Relaxed point defects in Sm6Ge3Se14 (P3)

Each is one defect in a periodic cell, named by the atoms that it adds and removes. Nearby atoms may have rearranged, and its site needn't be the most stable one. Unless it was free, the lattice is the bulk crystal's, which may come from another functional.

One interstitial H atom (Ge9HSe42Sm18, charge +1), loosely relaxed in r2SCAN+rVV10:
70
Lattice="10.4657 0 -6.0353 -5.2328 9.0635 -6.0353 5.2328 9.0635 6.0353" pbc="T T T"
Ge 5.205 9.028 -11.547
Sm 7.372 10.854 -9.209
Sm 5.678 6.31 -8.986
Sm 2.572 10.049 -8.999
Se 5.251 9.098 -7.828
Se 8.441 6.837 -7.577
Se 1.707 7.389 -7.582
Se 5.559 12.961 -7.593
H 9.524 11.765 -7.038
Se 8.325 11.17 -6.359
Se 5.583 5.399 -6.132
Sm -0.47 8.829 -6.055
Se 1.9 10.611 -6.144
Sm 8.274 4.221 -6.024
Sm 2.659 5.078 -6.001
Sm 10.061 8.747 -6.002
Sm 3.063 13.29 -6.038
Sm 7.866 14.186 -6.007
Ge 5.255 9.095 -5.503
Se -0.03 6.029 -4.837
Se 10.476 6.001 -4.829
Se 5.216 15.109 -4.822
Se 10.094 2.123 -4.573
Ge 5.24 3.037 -4.574
Se -3.231 8.223 -4.574
Se 5.019 11.252 -4.551
Ge 0.009 12.078 -4.649
Se 3.567 7.738 -4.538
Se 7.295 8.353 -4.54
Se 8.736 16.765 -4.522
Ge 10.504 12.096 -4.427
Se 4.913 0.695 -3.157
Se 7.414 3.92 -3.172
Se 3.377 4.483 -3.152
Se -0.306 9.723 -3.227
Se 10.137 9.754 -3.153
Se 2.172 12.965 -3.18
Se 12.587 12.973 -3.179
Se -1.883 13.527 -3.2
Se 8.582 13.501 -3.147
Sm 2.152 1.812 -2.986
Sm 5.74 6.3 -2.997
Sm 13.051 10.017 -2.957
Sm 2.583 10.055 -2.992
Sm 0.467 15.328 -2.997
Sm 7.382 10.835 -2.805
Ge -0.012 6.038 -2.521
Ge 10.463 6.041 -2.509
Ge 5.229 15.104 -2.503
Se 5.195 9.051 -1.762
Se 0.295 3.894 -1.556
Se 1.705 7.385 -1.575
Se 3.204 15.898 -1.552
Se 8.449 6.853 -1.544
Se 12.155 7.405 -1.539
Se 5.543 12.965 -1.52
Se 3.005 2.132 -0.127
Se 5.594 5.384 -0.125
Se 1.844 10.606 -0.124
Se 12.303 10.616 -0.125
Se 0.301 14.422 -0.125
Sm 2.685 5.06 -0.028
Sm 9.986 8.835 0.036
Se 8.235 11.213 -0.041
Sm 3.019 13.282 -0.024
Ge 5.213 9.059 0.563
Se 3.513 7.697 1.501
Se 7.242 8.271 1.508
Se 4.879 11.21 1.513
Se 5.22 9.046 4.244

One interstitial H atom (Ge9HSe42Sm18, charge -1), loosely relaxed in r2SCAN+rVV10:
70
Lattice="10.4657 0 -6.0353 -5.2328 9.0635 -6.0353 5.2328 9.0635 6.0353" pbc="T T T"
Ge 5.301 9.082 -11.513
Sm 5.774 6.253 -9.022
Sm 2.569 10.049 -9.037
Sm 7.443 10.784 -8.807
Se 5.134 9.03 -7.813
Se 8.488 6.649 -7.624
Se 1.693 7.406 -7.597
Se 5.567 12.997 -7.555
H 8.048 9.255 -7.539
Sm 9.731 8.922 -6.27
Se 1.863 10.619 -6.183
Sm 2.696 5.072 -6.066
Se 5.631 5.368 -6.134
Sm 8.348 4.149 -6.04
Sm -0.47 8.828 -6.044
Se 8.227 11.446 -5.976
Sm 3.044 13.288 -6.047
Sm 7.913 14.263 -6.002
Ge 5.196 9.06 -5.501
Se 10.442 6.07 -4.867
Se 0.027 5.996 -4.849
Se 5.211 15.125 -4.835
Ge 5.241 3.025 -4.645
Se 7.242 8.309 -4.576
Ge -0.009 12.079 -4.644
Ge 10.455 12.081 -4.584
Se 10.202 2.145 -4.489
Se 3.521 7.697 -4.52
Se -3.161 8.273 -4.494
Se 4.883 11.208 -4.538
Se 8.823 16.792 -4.529
Se 4.919 0.663 -3.208
Se 7.421 3.903 -3.186
Se 3.394 4.458 -3.201
Se -0.242 9.767 -3.236
Se 10.111 9.76 -3.215
Se 12.691 12.923 -3.153
Se 2.178 12.974 -3.186
Se -1.847 13.519 -3.147
Se 8.623 13.587 -3.111
Sm 2.195 1.792 -2.998
Sm 5.735 6.278 -3.013
Sm 2.606 10.043 -2.952
Sm 13.011 10.01 -3.019
Sm 7.406 10.918 -3.007
Sm 0.486 15.33 -2.969
Ge 10.452 6.036 -2.557
Ge 0.069 5.954 -2.529
Ge 5.221 15.119 -2.516
Se 5.263 9.062 -1.79
Se 8.438 6.837 -1.569
Se 12.133 7.425 -1.591
Se 5.55 12.967 -1.564
Se 0.398 3.822 -1.546
Se 1.681 7.374 -1.527
Se 3.206 15.888 -1.524
Se 3.063 2.122 -0.153
Se 5.581 5.385 -0.149
Se 1.828 10.596 -0.127
Se 12.345 10.573 -0.131
Se 8.245 11.217 -0.12
Se 0.376 14.461 -0.096
Sm 2.669 5.038 0.03
Sm 9.967 8.852 -0.038
Sm 3.046 13.249 0.01
Ge 5.25 9.038 0.534
Se 3.555 7.688 1.494
Se 7.272 8.252 1.494
Se 4.911 11.179 1.492
Se 5.239 9.066 4.264

One interstitial H atom (Ge9HSe42Sm18, atomic moments summing to 0.7 μB), relaxed in r2SCAN+rVV10:
70
Lattice="10.4657 0 -6.0353 -5.2328 9.0635 -6.0353 5.2328 9.0635 6.0353" pbc="T T T"
Ge 5.292 9.083 -11.515
Sm 5.739 6.287 -9.017
Sm 2.573 10.056 -9.017
Sm 7.457 10.773 -8.855
Se 5.149 9.05 -7.816
Se 8.461 6.618 -7.642
Se 1.72 7.392 -7.6
Se 5.571 12.986 -7.556
H 8.028 9.266 -7.495
Sm 9.728 8.887 -6.296
Se 1.869 10.624 -6.154
Se 5.633 5.372 -6.123
Sm 8.341 4.163 -5.977
Sm 2.698 5.066 -6.036
Sm -0.464 8.82 -6.048
Se 8.321 11.438 -5.963
Sm 3.048 13.299 -6.039
Sm 7.922 14.274 -6.025
Ge 5.203 9.057 -5.504
Se 0.014 5.988 -4.857
Se 10.444 6.074 -4.865
Se 5.221 15.117 -4.838
Ge -0.013 12.08 -4.661
Ge 5.233 3.036 -4.628
Se 7.248 8.298 -4.577
Se 4.914 11.215 -4.555
Ge 10.453 12.075 -4.596
Se 10.198 2.145 -4.49
Se 3.527 7.699 -4.52
Se -3.168 8.259 -4.512
Se 8.808 16.802 -4.531
Se 10.146 9.822 -3.292
Se 4.92 0.666 -3.182
Se 7.424 3.913 -3.153
Se 3.381 4.453 -3.182
Se -0.247 9.752 -3.236
Se 12.582 12.917 -3.249
Se 2.194 12.967 -3.169
Se 8.666 13.544 -3.151
Se -1.863 13.525 -3.138
Sm 2.188 1.787 -2.99
Sm 5.725 6.284 -2.994
Sm 2.598 10.045 -2.974
Sm 13.051 10.008 -2.999
Sm 7.403 10.898 -2.991
Sm 0.485 15.311 -2.986
Ge 10.453 6.032 -2.554
Ge 0.057 5.947 -2.54
Ge 5.235 15.126 -2.521
Se 5.247 9.071 -1.786
Se 0.351 3.807 -1.559
Se 8.45 6.867 -1.573
Se 12.115 7.444 -1.593
Se 5.584 12.975 -1.576
Se 1.67 7.366 -1.533
Se 3.211 15.891 -1.541
Se 3.058 2.125 -0.128
Se 5.582 5.389 -0.124
Se 1.782 10.611 -0.093
Se 12.346 10.593 -0.126
Se 8.258 11.212 -0.113
Se 0.381 14.44 -0.068
Sm 2.655 5.036 0.036
Sm 9.982 8.851 0.012
Sm 3.057 13.248 -0.043
Ge 5.248 9.042 0.536
Se 3.546 7.697 1.487
Se 7.267 8.247 1.494
Se 4.91 11.191 1.484
Se 5.252 9.046 4.264

One interstitial H atom (Ge9HSe42Sm18, charge +1), relaxed in HSE06:
70
Lattice="10.4657 0 -6.0353 -5.2328 9.0635 -6.0353 5.2328 9.0635 6.0353" pbc="T T T"
Ge 5.205 9.026 -11.552
Sm 7.37 10.868 -9.227
Sm 5.69 6.303 -8.984
Sm 2.561 10.035 -8.993
Se 5.254 9.096 -7.828
Se 8.443 6.81 -7.567
Se 1.683 7.394 -7.57
Se 5.578 12.978 -7.582
H 9.594 11.731 -7.029
Se 8.362 11.183 -6.413
Se 5.593 5.401 -6.128
Sm -0.485 8.832 -6.058
Se 1.896 10.606 -6.145
Sm 8.276 4.211 -6.022
Sm 2.664 5.088 -5.995
Sm 10.048 8.741 -6.002
Sm 3.067 13.281 -6.035
Sm 7.891 14.208 -6.015
Ge 5.25 9.09 -5.503
Se -0.039 6.026 -4.836
Se 10.477 5.999 -4.823
Se 5.221 15.107 -4.821
Ge 0.01 12.082 -4.665
Se 10.075 2.106 -4.564
Ge 5.235 3.04 -4.581
Se -3.239 8.239 -4.567
Se 3.584 7.73 -4.522
Se 7.284 8.378 -4.523
Se 5.005 11.234 -4.537
Se 8.76 16.762 -4.505
Ge 10.49 12.103 -4.436
Se -0.31 9.733 -3.257
Se 4.904 0.701 -3.174
Se 7.411 3.909 -3.192
Se 3.378 4.488 -3.167
Se 10.125 9.765 -3.172
Se 2.171 12.955 -3.201
Se 12.582 12.963 -3.205
Se -1.875 13.523 -3.22
Se 8.582 13.502 -3.166
Sm 2.144 1.828 -2.987
Sm 5.749 6.296 -2.993
Sm 2.571 10.046 -2.99
Sm 13.04 10.006 -2.954
Sm 0.475 15.317 -2.995
Sm 7.371 10.847 -2.78
Ge -0.012 6.042 -2.522
Ge 10.467 6.046 -2.504
Ge 5.225 15.106 -2.503
Se 5.194 9.051 -1.757
Se 1.686 7.389 -1.563
Se 0.312 3.912 -1.545
Se 8.455 6.83 -1.533
Se 12.134 7.42 -1.524
Se 5.557 12.984 -1.508
Se 3.206 15.875 -1.544
Se 2.999 2.143 -0.13
Se 5.61 5.391 -0.124
Se 1.832 10.598 -0.129
Se 12.295 10.612 -0.12
Se 0.317 14.43 -0.129
Sm 2.699 5.072 -0.026
Sm 9.97 8.839 0.039
Se 8.216 11.22 -0.033
Sm 3.014 13.264 -0.032
Ge 5.207 9.06 0.566
Se 3.534 7.689 1.518
Se 7.23 8.289 1.523
Se 4.861 11.198 1.524
Se 5.219 9.045 4.24

One interstitial H atom (Ge9HSe42Sm18, atomic moments summing to 0.7 μB), relaxed in HSE06:
70
Lattice="10.4657 0 -6.0353 -5.2328 9.0635 -6.0353 5.2328 9.0635 6.0353" pbc="T T T"
Ge 5.29 9.078 -11.514
Sm 5.753 6.283 -9.022
Sm 2.564 10.042 -9.014
Sm 7.457 10.781 -8.847
Se 5.149 9.049 -7.813
Se 8.458 6.59 -7.626
Se 1.701 7.398 -7.583
H 8.023 9.264 -7.514
Se 5.588 13.005 -7.537
Sm 9.703 8.897 -6.321
Se 1.862 10.615 -6.151
Se 5.642 5.363 -6.122
Sm 8.35 4.15 -5.96
Sm 2.705 5.075 -6.031
Sm -0.478 8.821 -6.046
Se 8.313 11.452 -5.969
Sm 3.055 13.286 -6.035
Sm 7.933 14.284 -6.03
Ge 5.203 9.054 -5.502
Se 10.445 6.071 -4.854
Se 0.014 5.986 -4.85
Se 5.226 15.119 -4.83
Ge -0.01 12.078 -4.674
Ge 5.236 3.036 -4.64
Se 7.244 8.323 -4.566
Ge 10.454 12.07 -4.622
Se 10.184 2.123 -4.472
Se 3.552 7.691 -4.504
Se -3.175 8.281 -4.497
Se 4.898 11.196 -4.539
Se 8.825 16.794 -4.517
Se -0.253 9.756 -3.253
Se 10.142 9.84 -3.334
Se 12.564 12.906 -3.289
Se 4.914 0.671 -3.191
Se 7.421 3.901 -3.162
Se 3.392 4.457 -3.203
Se 2.195 12.96 -3.187
Se -1.854 13.529 -3.158
Se 8.686 13.54 -3.182
Sm 2.184 1.804 -2.989
Sm 5.744 6.281 -2.996
Sm 2.585 10.035 -2.982
Sm 13.038 9.999 -3.004
Sm 7.4 10.915 -2.998
Sm 0.499 15.307 -2.992
Ge 0.053 5.948 -2.533
Ge 10.451 6.032 -2.545
Ge 5.239 15.125 -2.514
Se 5.246 9.073 -1.785
Se 8.455 6.849 -1.555
Se 12.088 7.457 -1.578
Se 5.608 12.99 -1.561
Se 0.367 3.825 -1.543
Se 1.646 7.372 -1.522
Se 3.219 15.87 -1.53
Se 3.06 2.135 -0.133
Se 5.591 5.383 -0.124
Se 1.773 10.611 -0.107
Se 12.339 10.587 -0.132
Se 8.26 11.222 -0.116
Sm 3.059 13.236 -0.055
Se 0.388 14.439 -0.076
Sm 2.662 5.048 0.039
Sm 9.97 8.851 0.029
Ge 5.249 9.045 0.536
Se 3.568 7.693 1.5
Se 7.26 8.274 1.511
Se 4.894 11.177 1.499
Se 5.252 9.046 4.267

One interstitial H atom (Ge9HSe42Sm18, charge -1), relaxed in HSE06:
70
Lattice="10.4657 0 -6.0353 -5.2328 9.0635 -6.0353 5.2328 9.0635 6.0353" pbc="T T T"
Ge 5.305 9.079 -11.514
Sm 5.786 6.245 -9.024
Sm 2.562 10.039 -9.035
Sm 7.443 10.785 -8.793
Se 5.14 9.029 -7.811
Se 8.485 6.638 -7.612
Se 1.671 7.415 -7.584
H 8.045 9.254 -7.528
Se 5.586 13.011 -7.538
Sm 9.711 8.931 -6.289
Se 1.856 10.612 -6.184
Sm 2.707 5.082 -6.071
Se 5.646 5.369 -6.133
Sm 8.354 4.134 -6.043
Sm -0.487 8.833 -6.045
Se 8.216 11.451 -5.976
Sm 3.048 13.274 -6.047
Sm 7.923 14.274 -5.996
Ge 5.194 9.059 -5.501
Se 10.441 6.063 -4.864
Se 0.028 5.996 -4.844
Se 5.209 15.127 -4.831
Ge 5.241 3.029 -4.659
Ge -0.007 12.081 -4.66
Se 7.236 8.33 -4.567
Ge 10.449 12.082 -4.598
Se 10.189 2.125 -4.478
Se 3.544 7.69 -4.507
Se -3.165 8.291 -4.478
Se 4.868 11.192 -4.524
Se 8.848 16.788 -4.513
Se -0.247 9.774 -3.253
Se 4.915 0.67 -3.23
Se 7.421 3.892 -3.208
Se 3.401 4.459 -3.229
Se 10.104 9.768 -3.243
Se 12.694 12.918 -3.17
Se 2.176 12.965 -3.209
Se -1.84 13.519 -3.166
Se 8.629 13.591 -3.125
Sm 2.194 1.806 -3.004
Sm 5.748 6.271 -3.017
Sm 2.596 10.032 -2.95
Sm 13.001 10.003 -3.017
Sm 7.403 10.932 -3.01
Sm 0.497 15.323 -2.966
Ge 10.45 6.03 -2.554
Ge 0.064 5.96 -2.525
Ge 5.221 15.122 -2.512
Se 5.264 9.06 -1.788
Se 8.442 6.812 -1.559
Se 12.107 7.43 -1.581
Se 5.566 12.984 -1.553
Se 0.417 3.841 -1.537
Se 1.655 7.384 -1.514
Se 3.209 15.864 -1.513
Se 3.062 2.131 -0.167
Se 5.593 5.385 -0.15
Se 1.82 10.594 -0.129
Se 12.34 10.565 -0.132
Se 8.24 11.227 -0.123
Se 0.388 14.464 -0.095
Sm 2.68 5.05 0.033
Sm 9.953 8.856 -0.038
Sm 3.052 13.238 0.013
Ge 5.252 9.037 0.534
Se 3.577 7.684 1.509
Se 7.268 8.269 1.506
Se 4.894 11.162 1.505
Se 5.246 9.065 4.265

As in place of one Se atom (AsGe9Se41Sm18, charge -1), relaxed in r2SCAN+rVV10:
69
Lattice="10.4657 0 -6.0353 -5.2328 9.0635 -6.0353 5.2328 9.0635 6.0353" pbc="T T T"
Ge 5.242 9.06 -11.545
Sm 5.691 6.331 -9.009
Sm 2.643 10.033 -8.997
Sm 7.37 10.812 -9.005
As 5.231 9.06 -7.881
Se 8.442 6.846 -7.582
Se 1.706 7.391 -7.585
Se 5.546 12.953 -7.585
Se 5.592 5.357 -6.137
Se 1.844 10.608 -6.137
Se 8.264 11.222 -6.136
Sm 8.292 4.222 -6.042
Sm 2.679 5.08 -6.013
Sm -0.483 8.83 -6.045
Sm 9.958 8.834 -6.014
Sm 3.067 13.26 -6.013
Sm 7.898 14.127 -6.043
Ge 5.238 9.059 -5.582
Se -0.006 6.036 -4.831
Se 10.462 6.034 -4.828
Se 5.23 15.1 -4.831
Se 10.15 2.154 -4.574
Ge 5.242 3.023 -4.62
Se -3.194 8.257 -4.577
Ge -0.008 12.074 -4.62
Ge 10.456 12.096 -4.619
Se 8.762 16.77 -4.579
Se 3.553 7.698 -4.516
Se 7.262 8.283 -4.516
Se 4.897 11.197 -4.512
Se 4.925 0.674 -3.163
Se 7.411 3.906 -3.178
Se 3.377 4.462 -3.156
Se -0.316 9.743 -3.182
Se 10.146 9.76 -3.166
Se 2.164 12.96 -3.162
Se 12.644 12.981 -3.159
Se -1.879 13.528 -3.151
Se 8.594 13.534 -3.171
Sm 2.188 1.802 -2.987
Sm 5.729 6.29 -3.001
Sm 2.586 10.018 -2.991
Sm 13.038 10.053 -2.978
Sm 7.382 10.869 -3
Sm 0.477 15.325 -2.99
Ge 10.457 6.036 -2.508
Ge -0.004 6.05 -2.511
Ge 5.237 15.103 -2.511
Se 5.23 9.061 -1.77
Se 0.334 3.906 -1.548
Se 8.444 6.826 -1.522
Se 1.69 7.396 -1.525
Se 12.149 7.403 -1.547
Se 5.558 12.966 -1.528
Se 3.21 15.884 -1.544
Se 3.025 2.141 -0.131
Se 5.591 5.371 -0.115
Se 1.86 10.603 -0.116
Se 12.33 10.612 -0.127
Se 8.252 11.213 -0.121
Se 0.349 14.436 -0.125
Sm 2.677 5.058 0.017
Sm 9.98 8.844 0.013
Sm 3.048 13.276 0.015
Ge 5.24 9.059 0.551
Se 3.539 7.707 1.507
Se 7.264 8.265 1.507
Se 4.912 11.208 1.51
Se 5.232 9.062 4.238

As in place of one Se atom (AsGe9Se41Sm18, charge +1), relaxed in r2SCAN+rVV10:
69
Lattice="10.4657 0 -6.0353 -5.2328 9.0635 -6.0353 5.2328 9.0635 6.0353" pbc="T T T"
Ge 5.297 9.027 -11.536
Sm 5.731 6.267 -8.992
Sm 2.419 9.934 -8.959
Sm 7.457 10.771 -8.857
Se 5.162 9.086 -7.845
Se 8.434 6.921 -7.552
Se 1.622 7.37 -7.576
Se 5.615 12.956 -7.572
Sm 8.383 4.232 -6.077
Se 5.624 5.322 -6.105
Se 1.855 10.541 -6.147
Sm 3.054 13.229 -6.125
Sm 2.673 5.068 -6.03
Sm -0.562 8.837 -6.038
Sm 10.018 8.846 -5.954
Se 8.272 11.224 -6.048
Sm 7.89 14.144 -5.969
Ge 5.236 9.075 -5.506
As 10.721 2.293 -4.912
Se 0 6.116 -4.879
Se 10.511 6.053 -4.843
Se 5.186 15.088 -4.838
Ge 5.272 3.01 -4.638
Ge -0.055 12.092 -4.584
Ge 10.475 12.102 -4.596
Se 3.573 7.678 -4.541
Se -3.158 8.178 -4.526
Se 7.267 8.282 -4.55
Se 4.904 11.217 -4.541
Se 8.817 16.786 -4.495
Se 2.035 12.919 -3.306
Se 7.572 3.801 -3.19
Se -0.302 9.777 -3.194
Se -1.85 13.485 -3.201
Se 4.798 0.69 -3.088
Se 3.406 4.442 -3.131
Se 10.16 9.757 -3.092
Se 12.673 12.971 -3.113
Se 8.583 13.56 -3.108
Sm 5.792 6.224 -3.027
Sm 2.593 10.023 -2.997
Sm 7.4 10.876 -2.973
Sm 0.444 15.333 -3.017
Sm 13.055 10.02 -2.94
Ge -0.034 6.175 -2.566
Ge 10.515 6.025 -2.52
Ge 5.178 15.064 -2.523
Se 5.244 9.032 -1.811
Se 0.324 4.032 -1.671
Se 8.483 6.816 -1.573
Se 1.685 7.474 -1.567
Se 3.155 15.843 -1.565
Se 12.197 7.385 -1.53
Se 5.494 12.928 -1.542
Se 5.604 5.389 -0.168
Sm 2.707 5.163 -0.067
Se 1.839 10.656 -0.112
Se 8.266 11.226 -0.079
Se 0.332 14.4 -0.102
Se 2.51 2.186 0
Sm 9.978 8.83 0.003
Se 12.448 10.578 -0.008
Sm 3.042 13.315 0.078
Ge 5.224 9.047 0.506
Se 3.511 7.714 1.469
Se 7.244 8.263 1.467
Se 4.864 11.194 1.473
Sm 7.299 10.874 2.977
Se 5.23 8.97 4.228

As in place of one Se atom (AsGe9Se41Sm18, atomic moments summing to 0.6 μB), relaxed in r2SCAN+rVV10:
69
Lattice="10.4657 0 -6.0353 -5.2328 9.0635 -6.0353 5.2328 9.0635 6.0353" pbc="T T T"
Ge 5.267 9.154 -11.513
Sm 5.726 6.285 -9.029
Sm 2.534 10.006 -9.034
Sm 7.42 10.835 -8.993
Se 5.202 9.082 -7.837
Se 8.446 6.853 -7.57
Se 1.674 7.391 -7.584
Se 5.583 12.968 -7.564
Se 1.861 10.588 -6.163
Se 5.58 5.369 -6.14
Se 8.259 11.215 -6.118
Sm 3.049 13.262 -6.069
Sm 8.304 4.21 -6.03
Sm 2.66 5.062 -6.036
Sm -0.509 8.834 -6.035
Sm 9.99 8.836 -6.01
Sm 7.906 14.141 -6.005
Ge 5.228 9.066 -5.502
Se -0.003 6.041 -4.843
Se 10.468 6.049 -4.832
Se 5.215 15.096 -4.839
As 10.306 2.319 -4.629
Ge 5.217 3.016 -4.633
Ge 0 12.071 -4.62
Ge 10.468 12.09 -4.629
Se 3.54 7.698 -4.537
Se -3.187 8.241 -4.544
Se 7.254 8.267 -4.546
Se 4.905 11.21 -4.535
Se 8.81 16.789 -4.541
Se 4.886 0.679 -3.171
Se 7.435 3.87 -3.16
Se 3.359 4.456 -3.164
Se 10.155 9.742 -3.153
Se -0.29 9.76 -3.196
Se 2.134 12.951 -3.221
Se 12.649 12.965 -3.152
Se -1.845 13.508 -3.18
Se 8.599 13.543 -3.158
Sm 2.142 1.785 -2.992
Sm 5.725 6.255 -3
Sm 2.59 10.029 -2.979
Sm 13.058 10.029 -2.96
Sm 7.409 10.872 -2.994
Sm 0.474 15.334 -2.992
Ge 10.478 6.037 -2.513
Ge -0.009 6.057 -2.523
Ge 5.218 15.093 -2.522
Se 5.243 9.053 -1.789
Se 0.32 3.909 -1.554
Se 8.449 6.825 -1.557
Se 5.536 12.946 -1.557
Se 1.694 7.399 -1.544
Se 12.177 7.388 -1.545
Se 3.2 15.873 -1.545
Se 2.936 2.133 -0.1
Se 5.58 5.376 -0.134
Se 1.863 10.611 -0.117
Se 12.351 10.587 -0.079
Se 8.254 11.209 -0.113
Se 0.356 14.415 -0.112
Sm 2.667 5.063 0.007
Sm 9.976 8.829 -0.008
Sm 3.057 13.282 0.031
Ge 5.235 9.05 0.534
Se 3.532 7.705 1.493
Se 7.259 8.259 1.49
Se 4.902 11.2 1.495
Se 5.233 9.017 4.25
